Relaxed surfaces of Sr3GeN3 (R-3)

Miller indices refer to the conventional cell with roughly a = 9.6 Å, c = 9.6 Å. A slab's termination, or an adsorbate's site, needn't be the most stable one. Unless it was free, the lattice is the bulk crystal's, which may come from another functional.

A (0001) slab (8 Ge, 24 N and 24 Sr atoms), relaxed in r2SCAN:
56
Lattice="9.6764 0 0 4.8382 8.38 0 0 0 28.3599" pbc="T T F"
Sr 10.269 3.229 7.843
Sr 7.338 6.252 7.843
Sr 11.422 7.279 7.843
N 8.382 4.345 9.065
N 11.399 5.086 9.065
N 9.249 7.329 9.065
Ge 0 0 9.251
N 7.895 0.175 9.599
N 1.042 1.456 9.599
N 5.578 6.75 9.599
Ge 9.676 5.587 9.698
Sr 8.66 2.436 10.82
Sr 12.913 6.282 10.82
Sr 7.456 8.042 10.82
Sr 5.735 0.461 10.95
Sr 2.37 3.183 10.95
Sr 6.41 4.736 10.95
Ge 9.676 5.587 12.216
N 3.662 1.415 12.302
N 6.62 2.464 12.302
N 4.232 4.501 12.302
N 10.266 3.862 12.791
N 7.888 5.938 12.791
N 10.875 6.959 12.791
Ge 4.838 2.793 12.919
Sr 8.081 3.67 14.146
Sr 12.134 5.163 14.146
Sr 8.814 7.926 14.146
Sr 7.219 0.423 14.214
Sr 1.595 1.916 14.214
Sr 5.7 6.04 14.214
Ge 4.838 2.793 15.44
N 9.087 1.724 15.569
N 13.316 7.007 15.569
N 6.626 8.028 15.569
Ge 0 0 16.144
N 5.444 1.086 16.058
N 3.057 3.122 16.058
N 6.014 4.172 16.058
Sr 3.267 0.851 17.41
Sr 7.306 2.404 17.41
Sr 3.941 5.126 17.41
Sr 10.692 3.151 17.54
Sr 7.059 5.925 17.54
Sr 11.278 7.685 17.54
Ge 0 0 18.662
N 8.634 4.131 18.761
N 11.458 5.412 18.761
N 8.937 7.217 18.761
Ge 9.676 5.587 19.109
N 7.954 0.501 19.295
N 1.295 1.241 19.295
N 5.266 6.638 19.295
Sr 9.084 2.357 20.516
Sr 12.769 6.688 20.516
Sr 7.176 7.715 20.516

A (01-12) slab (6 Ge, 18 N and 18 Sr atoms), relaxed in r2SCAN:
42
Lattice="6.4719 0 0 0 9.6764 0 0 0 27.1213" pbc="T T F"
Sr 0.309 8.241 7.741
Sr 5.248 2.388 8.413
N 3.079 3.815 8.481
Ge 1.638 4.889 8.642
Sr 4.487 5.832 8.686
N 1.988 6.685 8.779
N 0.59 0.558 9.015
N 0.15 4.287 9.553
Sr 2.917 8.831 9.838
N 5.286 7.901 9.894
Sr 2.039 2.286 10.146
Ge 5.862 9.671 10.364
N 4.38 1.203 10.503
Sr 0.687 6.539 11.036
Sr 5.718 3.266 11.897
N 2.152 8.495 12.384
Ge 0.642 0.003 12.562
Sr 4.415 7.278 12.678
N 1.229 1.793 12.899
Sr 3.652 0.877 13.06
N 6.241 5.447 13.166
N 5.942 9.068 13.955
Sr 2.058 3.961 14.061
N 4.481 3.045 14.223
Sr 1.295 7.237 14.443
Ge 5.068 4.835 14.56
N 3.558 6.02 14.737
Sr 6.464 1.572 15.225
Sr 5.023 7.976 16.085
N 1.33 3.635 16.618
Ge 6.32 4.843 16.757
Sr 3.671 2.553 16.975
N 0.424 6.614 17.227
Sr 2.793 5.684 17.283
N 5.56 0.551 17.568
N 5.12 4.28 18.106
N 3.722 7.83 18.342
Sr 1.223 8.683 18.435
Ge 4.073 9.625 18.479
N 2.631 1.024 18.64
Sr 0.462 2.451 18.708
Sr 5.401 6.274 19.38

A (12-32) slab (8 Ge, 24 N and 24 Sr atoms), relaxed in r2SCAN:
56
Lattice="8.5971 0 0 1.147 11.5846 0 0 0 24.7662" pbc="T T F"
Sr 4.985 9.91 7.905
Ge 7.636 0.5 7.98
Sr 1.614 2.752 8.205
N 7.46 2.315 8.263
Sr 3.437 6.847 8.317
N 7.312 11.039 8.338
Sr 6.265 4.804 8.408
N 5.933 7.407 8.409
Sr 8.209 8.613 8.511
N 3.769 4.209 8.553
Sr 4.916 1.717 8.718
N 2.527 9.229 8.707
N 2.686 0.487 8.775
Ge 2.328 11.027 9.114
Ge 3.259 4.47 10.358
N 1.672 3.469 10.745
Sr 7.938 2.412 10.751
N 3.035 6.323 10.79
Sr 5.874 7.072 10.896
N 1.65 11.351 10.868
Sr 7.649 10.916 10.971
N 8.112 8.331 11.138
N 6.739 4.612 11.23
Sr 2.083 8.693 11.157
Sr 2.731 1.125 11.263
N 5.45 1.743 11.309
Sr 9.158 5.737 11.399
Ge 5.193 3.594 11.741
Ge 7.702 8.53 13.025
Sr 3.737 6.387 13.368
N 6.157 7.511 13.536
N 7.446 10.381 13.457
Sr 1.568 10.999 13.503
Sr 2.215 3.431 13.609
N 4.783 3.793 13.629
Sr 5.247 1.207 13.795
N 2.649 0.773 13.899
Sr 7.022 5.052 13.87
N 1.264 5.801 13.976
N 2.626 8.655 14.021
Sr 4.957 9.712 14.015
Ge 1.04 7.653 14.409
Ge 1.971 1.097 15.652
N 0.466 0.052 15.991
Sr 7.979 10.407 16.048
N 1.772 2.895 16.059
N 9.126 7.915 16.213
Sr 4.687 3.511 16.255
N 5.584 1.085 16.429
N 6.963 4.717 16.357
Sr 0.862 5.277 16.449
Sr 6.631 7.32 16.358
N 5.435 9.809 16.503
Sr 2.685 9.372 16.562
Ge 4.112 0.039 16.786
Sr 7.911 2.214 16.861

A (11-23) slab (8 Ge, 24 N and 24 Sr atoms), relaxed in r2SCAN:
56
Lattice="6.4719 0 0 -0.7618 15.1186 0 0 0 27.112" pbc="T T F"
Sr 6.061 3.725 7.697
N 0.096 5.85 8.657
N 1.23 2.266 9.055
Sr 1.479 7.765 9.118
Sr 3.79 1.408 9.174
Ge 0.917 0.514 9.484
Sr 2.215 4.618 9.596
N 1.601 14.563 9.643
N 4.582 3.797 9.724
Ge 5.118 5.667 9.844
N 3.594 6.806 9.836
Sr 3.697 13.054 9.945
N 5.87 0.14 10.458
Sr 4.944 9.036 10.535
N 5.44 11.445 11.047
Sr -0.091 2.786 11.251
Sr 0.479 13.424 11.575
N 0.491 7.944 11.766
Ge -0.126 6.133 11.982
N 1.376 4.937 12.137
Sr 2.871 7.106 12.339
Sr 1.299 10.347 12.3
N 2.806 12.512 12.297
Ge 4.289 11.317 12.529
Sr 3.672 3.921 12.699
N 3.717 9.493 12.776
Sr 4.17 14.928 12.963
N 5.217 5.963 13.535
N 5.442 2.233 13.577
Sr 5.726 8.387 14.149
N -0.292 13.821 14.336
Sr 0.514 4.275 14.413
Ge 5.607 11.998 14.583
Sr 1.315 1.09 14.773
N 0.618 10.803 14.815
Sr 2.126 12.967 14.812
N 2.81 3.26 14.975
Ge 4.312 2.063 15.13
N 3.696 0.252 15.346
Sr 2.945 9.891 15.537
Sr 4.277 5.41 15.861
N 4.456 11.87 16.065
Sr 4.953 14.279 16.577
N 4.789 8.056 16.654
Sr -0.273 10.261 17.167
N 0.592 1.391 17.276
Ge 5.541 2.529 17.268
N 6.077 4.399 17.388
Sr 1.972 3.578 17.516
N 1.823 8.751 17.469
Ge 3.27 7.682 17.628
Sr 0.397 6.788 17.938
Sr 2.707 0.431 17.994
N 2.957 5.93 18.058
N 4.09 2.346 18.455
Sr 4.597 4.471 19.415
